Relaxed structures from a DFT study of an O vacancy near the interface of monoclinic ZrO2(001) on amorphous SiO2

They can include metastable forms and reference structures, such as a clean host or a free molecule. Learned potentials proposed many of the starting structures, and made any amorphous part.

A periodic cell (O177Si39Zr50, charge +1, net moment 1 μB), relaxed in HSE06:
266
Lattice="11.5549 0 0 0.1303 11.6515 0 0 0 26.6745" pbc="T T T"
O 0.543 4.106 0.096
O 2.897 8.696 0.127
O 8.019 8.881 0.119
O 3.494 11.411 0.103
O 10.612 1.824 0.153
O 1.183 6.798 0.233
O 6.244 4.173 0.352
O 2.81 2.293 0.527
O 0.601 9.377 0.533
O 7.523 0.263 0.648
O 9.739 5.347 0.561
Zr 5.766 11.481 0.68
O 5.465 7.081 0.821
Zr 3.547 6.818 1.027
Zr 10.09 9.07 1.008
Zr 0.814 2.245 1.278
Zr 7.841 4.509 1.288
Zr 9.198 0.787 1.442
Zr 4.79 3.207 1.419
Zr 0.144 5.63 1.624
Zr 2.442 10.178 1.584
Zr 6.87 8.042 1.698
O 1.225 0.319 1.821
O 3.685 4.917 1.809
O 8.395 2.701 1.857
O 5.924 9.809 1.912
O 10.742 7.412 2.051
O 5.509 1.466 2.383
O 10.202 10.783 2.433
O 7.8 6.213 2.495
O 0.919 3.812 2.587
O 3.314 8.445 2.611
O 8.702 8.725 2.749
O 10.93 1.752 2.789
O 1.75 6.317 2.833
O 3.902 11.045 2.819
O 6.369 4.035 2.873
O 8.198 0.559 3.318
O 3.559 2.863 3.258
O 10.419 5.162 3.266
O 1.261 9.818 3.298
O 5.937 7.645 3.529
Zr 0.23 0.001 3.702
Zr 7.215 2.312 3.74
Zr 2.663 4.646 3.744
Zr 9.584 7.03 3.753
Zr 4.89 9.43 3.786
Zr 4.006 1.063 4.053
Zr 8.746 10.39 4.125
Zr 10.953 3.386 4.197
Zr 6.375 5.74 4.205
Zr 1.795 8.006 4.163
O 1.961 0.782 4.46
O 4.374 5.417 4.528
O 6.726 10.106 4.503
O 8.94 3.055 4.557
O 11.333 7.606 4.613
O 5.896 1.336 5.065
O 1.31 3.671 5.148
O 10.624 10.653 5.079
O 8.275 5.986 5.153
O 3.666 8.326 5.196
O 11.262 1.477 5.39
O 6.678 3.802 5.438
O 9.053 8.446 5.418
O 4.438 10.804 5.388
O 2.105 6.119 5.455
O 3.621 2.078 5.938
O 1.376 9.059 5.949
O 10.582 4.433 5.997
O 8.352 11.412 5.957
O 6.007 6.657 6.09
Zr 1.613 1.749 6.337
Zr 6.345 11.052 6.336
Zr 8.554 4.09 6.395
Zr 3.968 6.407 6.425
Zr 10.953 8.684 6.392
Zr 9.982 0.424 6.741
Zr 5.353 2.777 6.749
Zr 0.78 5.106 6.824
Zr 7.763 7.41 6.823
Zr 3.136 9.737 6.778
O 2.173 11.543 7.094
O 9.063 2.265 7.192
O 4.415 4.579 7.2
O 6.791 9.203 7.151
O 11.423 6.913 7.289
O 6.243 1.075 7.695
O 10.957 10.376 7.682
O 1.654 3.397 7.765
O 8.628 5.717 7.81
O 4.026 8.037 7.805
O 0.119 1.296 8.006
O 7.095 3.655 8.043
O 4.843 10.606 7.973
O 2.482 5.962 8.09
O 9.449 8.255 8.092
O 2.015 9.379 8.543
O 8.881 0.09 8.556
O 4.299 2.457 8.583
O 11.23 4.748 8.669
O 6.708 7.096 8.728
Zr 7.985 1.899 8.95
Zr 1.105 11.209 8.929
Zr 3.345 4.248 9.028
Zr 5.719 8.886 8.982
Zr 10.318 6.571 9.126
Zr 4.737 0.613 9.318
Zr 0.155 2.928 9.421
Zr 9.453 9.932 9.383
Zr 7.155 5.259 9.463
Zr 2.502 7.627 9.485
O 2.733 0.25 9.72
O 7.464 9.604 9.781
O 9.715 2.453 9.949
O 5.142 4.941 9.923
O 0.528 7.175 9.975
O 11.327 10.218 10.246
O 6.63 0.863 10.295
O 2.015 3.212 10.368
O 9.007 5.42 10.439
O 4.431 7.812 10.43
O 0.478 0.992 10.607
O 7.401 3.326 10.581
O 5.196 10.309 10.552
O 2.852 5.638 10.692
O 9.77 7.957 10.82
O 4.355 1.646 11.116
O 2.112 8.93 11.148
O 9.042 11.056 11.182
O 11.326 3.927 11.312
Zr 2.34 1.221 11.58
Zr 9.282 3.689 11.638
O 6.747 6.213 11.603
Zr 7.125 10.556 11.639
Zr 4.744 5.984 11.673
Zr 6.177 2.236 11.821
Zr 0.097 8.337 11.764
Zr 3.862 9.552 11.917
Zr 10.834 11.638 11.884
Zr 1.558 4.635 12.088
O 7.606 8.866 12.45
O 3.067 11.248 12.391
O 5.042 3.885 12.55
Zr 8.451 7.129 12.48
O 1.449 6.953 12.626
O 11.103 9.941 12.763
O 7.241 0.697 12.934
O 9.704 1.642 12.897
O 2.573 2.923 12.923
O 4.001 7.803 13.046
O 7.684 3.098 13.092
O 5.508 10.606 13.111
O 0.711 0.654 13.21
O 9.398 5.025 13.156
O 3.296 5.469 13.324
O 10.531 7.162 13.296
Si 4.039 3.122 13.589
Si 2.72 6.96 13.619
O 4.809 1.612 13.669
Si 8.296 1.719 13.688
O 0.446 4.853 13.697
Si 10.65 5.655 13.992
Si 5.064 0.053 14.243
O 1.617 9.912 14.325
O 8.035 7.078 14.51
Si 0.865 11.385 14.519
O 3.996 3.582 15.098
O 2.311 7.479 15.108
O 3.963 11.143 15.085
O 10.929 11.14 15.15
O 8.2 1.685 15.324
O 6.151 0.203 15.434
O 10.461 5.464 15.598
Si 1.67 8.886 15.588
O 9.172 9.2 15.58
O 1.557 0.392 15.778
Si 8.355 7.83 15.869
O 0.152 8.787 16.114
Si 10.518 9.894 16.094
Si 6.897 1.35 16.253
Si 2.96 11.199 16.321
O 5.996 2.668 16.574
Si 4.621 3.557 16.563
O 6.997 8.366 16.646
O 2.568 9.663 16.707
O 4.815 5.113 16.951
Si 10.322 5.917 17.133
O 9.084 6.975 17.068
O 3.487 2.936 17.52
O 3.471 0.285 17.598
O 0.14 6.622 17.628
O 4.69 7.697 17.637
O 10.283 10.438 17.589
O 7.238 0.64 17.703
Si 6.118 8.366 17.946
Si 4.219 6.163 18.024
O 2.636 6.09 18.205
O 10.092 4.739 18.265
Si 3.082 1.648 18.386
O 1.517 1.631 18.741
Si 1.187 6.441 18.836
Si 7.17 11.219 18.87
Si 10.197 10.687 19.159
O 4.983 5.801 19.391
O 6.632 7.862 19.382
O 10.802 0.407 19.539
O 8.568 10.773 19.497
O 4.019 1.706 19.687
Si 10.793 4.418 19.727
O 1.322 7.794 19.69
O 0.627 5.257 19.782
Si 0.401 1.48 19.908
O 5.951 11.401 19.877
O 11.168 2.876 20.001
O 10.865 9.487 19.999
Si 6.152 6.522 20.221
O 7.42 5.564 20.382
O 1.842 10.209 20.512
Si 0.754 8.998 20.578
Si 4.825 0.783 20.716
O 9.821 4.844 20.951
O 1.198 0.997 21.254
O 5.877 1.727 21.477
Si 8.365 5.034 21.597
Si 2.213 11.324 21.644
O 3.826 11.641 21.579
O 5.498 6.875 21.651
O 7.755 3.605 22.137
O 5.254 4.233 22.054
O 0.583 8.568 22.127
Si 6.26 3.007 22.395
Si 5.082 5.714 22.714
O 8.354 6.189 22.749
O 1.755 10.689 23.076
O 3.593 5.845 23.248
Si 0.782 9.418 23.495
O 6.046 2.44 23.899
O 6.094 5.835 23.962
O 10.906 9.915 24.021
Si 7.484 6.626 24.07
O 7.208 8.194 24.318
O 10.222 0.69 24.439
O 11.332 2.984 24.524
O 1.735 4.657 24.462
O 8.4 10.438 24.552
O 3.55 1.43 24.666
Si 3.239 5.163 24.686
O 1.366 8.491 24.677
O 10.829 5.518 24.851
Si 9.914 10.838 24.885
Si 4.834 2.417 24.961
O 4.197 3.89 25.007
Si 0.346 4.361 25.164
Si 11.199 1.602 25.308
O 8.264 6.056 25.366
Si 7.382 9.452 25.356
O 1.149 1.056 25.741
O 6.059 10.262 25.771
O 3.462 6.192 25.851
Si 9.799 6.245 25.861
Si 2.781 1.086 26.06
O 10.237 7.758 26.092
Si 1.397 8.282 26.282
O 5.281 1.837 26.419
O 10.056 10.821 26.5

A periodic cell (O177Si39Zr50), relaxed in HSE06:
266
Lattice="11.5549 0 0 0.1303 11.6515 0 0 0 26.6745" pbc="T T T"
O 0.565 4.109 0.092
O 2.902 8.7 0.118
O 8.029 8.882 0.124
O 3.498 11.41 0.103
O 10.617 1.833 0.15
O 1.197 6.801 0.231
O 6.238 4.169 0.35
O 2.817 2.29 0.529
O 0.604 9.376 0.526
O 7.526 0.268 0.643
O 9.755 5.336 0.572
Zr 5.772 11.478 0.66
O 5.472 7.082 0.817
Zr 3.552 6.817 1.005
Zr 10.093 9.07 1.005
Zr 0.818 2.245 1.275
Zr 7.838 4.513 1.279
Zr 9.203 0.788 1.437
Zr 4.783 3.203 1.408
Zr 0.151 5.631 1.621
Zr 2.442 10.177 1.58
Zr 6.872 8.047 1.696
O 1.224 0.318 1.819
O 8.395 2.706 1.85
O 3.681 4.92 1.801
O 5.921 9.813 1.908
O 10.748 7.415 2.053
O 5.506 1.468 2.378
O 10.202 10.785 2.433
O 7.802 6.215 2.489
O 0.919 3.813 2.584
O 3.313 8.445 2.605
O 8.704 8.727 2.749
O 10.93 1.753 2.786
O 1.746 6.317 2.838
O 3.895 11.044 2.822
O 6.371 4.039 2.87
O 8.197 0.563 3.312
O 3.557 2.866 3.254
O 10.425 5.166 3.269
O 1.259 9.818 3.295
O 5.937 7.648 3.526
Zr 0.23 0.004 3.702
Zr 7.214 2.315 3.735
Zr 2.663 4.649 3.743
Zr 9.586 7.032 3.753
Zr 4.887 9.433 3.783
Zr 4.005 1.065 4.05
Zr 8.745 10.394 4.123
Zr 10.952 3.388 4.196
Zr 6.376 5.743 4.202
Zr 1.793 8.008 4.162
O 1.958 0.789 4.456
O 4.373 5.419 4.524
O 6.724 10.109 4.499
O 8.938 3.056 4.554
O 11.332 7.608 4.615
O 5.894 1.341 5.059
O 1.308 3.675 5.145
O 8.274 5.989 5.149
O 10.621 10.657 5.077
O 3.664 8.331 5.192
O 11.259 1.48 5.389
O 6.677 3.807 5.438
O 9.052 8.449 5.418
O 4.437 10.807 5.386
O 2.104 6.122 5.456
O 3.619 2.08 5.935
O 1.373 9.059 5.948
O 10.579 4.431 5.998
O 8.348 11.416 5.953
O 6.005 6.661 6.086
Zr 1.609 1.752 6.339
Zr 6.341 11.054 6.336
Zr 8.552 4.09 6.398
Zr 3.966 6.41 6.426
Zr 10.95 8.684 6.397
Zr 9.977 0.426 6.744
Zr 5.35 2.78 6.749
Zr 0.777 5.108 6.829
Zr 7.76 7.411 6.824
Zr 3.132 9.741 6.779
O 6.788 9.206 7.147
O 2.164 11.544 7.086
O 9.058 2.267 7.194
O 4.415 4.584 7.199
O 11.419 6.915 7.292
O 6.236 1.077 7.69
O 10.951 10.376 7.679
O 1.65 3.397 7.762
O 8.624 5.719 7.804
O 4.021 8.039 7.801
O 0.112 1.298 8.006
O 7.093 3.655 8.048
O 4.837 10.608 7.968
O 2.478 5.962 8.091
O 9.444 8.256 8.093
O 2.013 9.385 8.543
O 8.872 0.089 8.553
O 4.297 2.466 8.576
O 11.227 4.749 8.669
O 6.707 7.098 8.727
Zr 1.099 11.215 8.934
Zr 7.978 1.899 8.959
Zr 3.345 4.254 9.033
Zr 5.714 8.889 8.982
Zr 10.308 6.572 9.137
Zr 4.726 0.62 9.316
Zr 0.145 2.931 9.428
Zr 9.446 9.931 9.392
Zr 7.155 5.261 9.472
Zr 2.497 7.63 9.491
O 2.72 0.274 9.705
O 7.455 9.608 9.781
O 5.141 4.944 9.927
O 9.706 2.444 9.955
O 0.524 7.167 9.978
O 11.32 10.231 10.242
O 6.617 0.871 10.294
O 2.009 3.224 10.364
O 9.009 5.402 10.425
O 4.429 7.822 10.425
O 5.184 10.317 10.541
O 0.469 1.001 10.611
O 7.394 3.327 10.591
O 2.856 5.648 10.694
O 9.768 7.962 10.815
O 4.341 1.657 11.103
O 2.103 8.922 11.145
O 9.03 11.063 11.18
O 11.318 3.916 11.315
Zr 2.329 1.238 11.585
O 6.746 6.215 11.613
Zr 7.11 10.568 11.642
Zr 9.268 3.676 11.657
Zr 4.743 5.984 11.688
Zr 6.158 2.242 11.834
Zr 11.643 8.333 11.77
Zr 3.859 9.551 11.912
Zr 10.82 11.649 11.895
Zr 1.551 4.646 12.09
O 3.033 11.242 12.35
Zr 8.434 7.143 12.536
O 7.584 8.879 12.456
O 5.03 3.903 12.555
O 1.448 6.953 12.63
O 11.08 9.939 12.748
O 7.219 0.703 12.926
O 9.671 1.64 12.918
O 2.564 2.945 12.929
O 4.002 7.796 13.034
O 7.662 3.097 13.111
O 5.472 10.627 13.086
O 0.697 0.662 13.209
O 9.391 5.021 13.155
O 3.289 5.472 13.334
O 10.531 7.152 13.291
O 4.774 1.631 13.642
Si 4.026 3.154 13.613
Si 2.717 6.968 13.628
Si 8.261 1.715 13.725
O 0.439 4.85 13.688
Si 10.642 5.647 13.999
Si 5.02 0.072 14.227
O 1.593 9.925 14.317
O 8.071 7.081 14.527
Si 0.843 11.397 14.527
O 3.9 11.164 15.036
O 4.006 3.6 15.124
O 2.314 7.508 15.104
O 10.904 11.143 15.134
O 6.099 0.222 15.396
O 8.148 1.661 15.351
O 10.463 5.424 15.594
Si 1.657 8.909 15.592
O 9.157 9.213 15.582
O 1.525 0.415 15.779
Si 8.358 7.833 15.916
O 0.137 8.792 16.102
Si 10.499 9.904 16.104
Si 6.841 1.311 16.309
Si 2.942 11.234 16.313
O 5.974 2.675 16.604
Si 4.629 3.621 16.605
O 7.015 8.266 16.69
O 2.548 9.7 16.702
O 4.821 5.195 16.937
Si 10.386 5.917 17.128
O 9.19 7.005 17.066
O 3.488 0.349 17.547
O 3.482 3.004 17.561
O 0.253 6.563 17.559
O 10.314 10.456 17.592
O 7.106 0.515 17.694
O 4.795 7.853 17.78
Si 4.334 6.303 18.042
Si 6.25 8.62 18.061
O 10.135 4.767 18.283
O 2.741 6.208 18.257
Si 3.09 1.682 18.391
O 1.519 1.601 18.733
Si 6.992 10.91 18.748
Si 1.253 6.46 18.821
Si 10.098 10.708 19.159
O 5.095 5.809 19.373
O 6.769 7.869 19.431
O 8.488 10.724 19.423
O 10.744 0.427 19.535
O 4.018 1.702 19.694
Si 10.848 4.435 19.735
O 1.246 7.824 19.666
O 0.688 5.269 19.767
Si 0.38 1.462 19.887
O 5.896 11.34 19.879
O 11.205 2.889 19.986
O 10.809 9.531 20.022
Si 6.257 6.543 20.204
O 7.488 5.533 20.403
O 1.814 10.213 20.507
Si 0.699 9.027 20.562
Si 4.839 0.742 20.69
O 9.888 4.834 20.984
O 1.166 0.99 21.247
O 5.877 1.695 21.483
O 3.675 0.002 21.582
Si 8.416 4.998 21.61
O 5.574 6.854 21.648
Si 2.203 11.331 21.63
O 5.286 4.209 22.049
O 7.79 3.57 22.147
O 0.555 8.579 22.119
Si 6.284 2.973 22.375
Si 5.125 5.696 22.684
O 8.398 6.139 22.787
O 1.747 10.694 23.072
O 3.631 5.83 23.224
Si 0.78 9.422 23.48
O 6.061 2.432 23.898
O 6.107 5.813 23.966
O 10.913 9.915 24.043
Si 7.5 6.594 24.076
O 7.236 8.169 24.326
O 10.223 0.696 24.445
O 11.356 2.986 24.521
O 1.749 4.679 24.452
O 8.404 10.435 24.558
O 3.553 1.427 24.663
Si 3.264 5.165 24.661
O 1.366 8.489 24.667
Si 4.844 2.412 24.947
O 10.834 5.513 24.858
Si 9.917 10.842 24.888
O 4.198 3.882 25.014
Si 0.366 4.366 25.158
Si 11.207 1.606 25.305
Si 7.393 9.435 25.35
O 8.261 6.037 25.399
O 1.154 1.058 25.749
O 3.48 6.196 25.832
O 6.067 10.243 25.769
Si 9.802 6.232 25.869
Si 2.789 1.086 26.056
O 10.239 7.747 26.101
Si 1.403 8.285 26.268
O 5.282 1.83 26.412
O 10.056 10.829 26.506
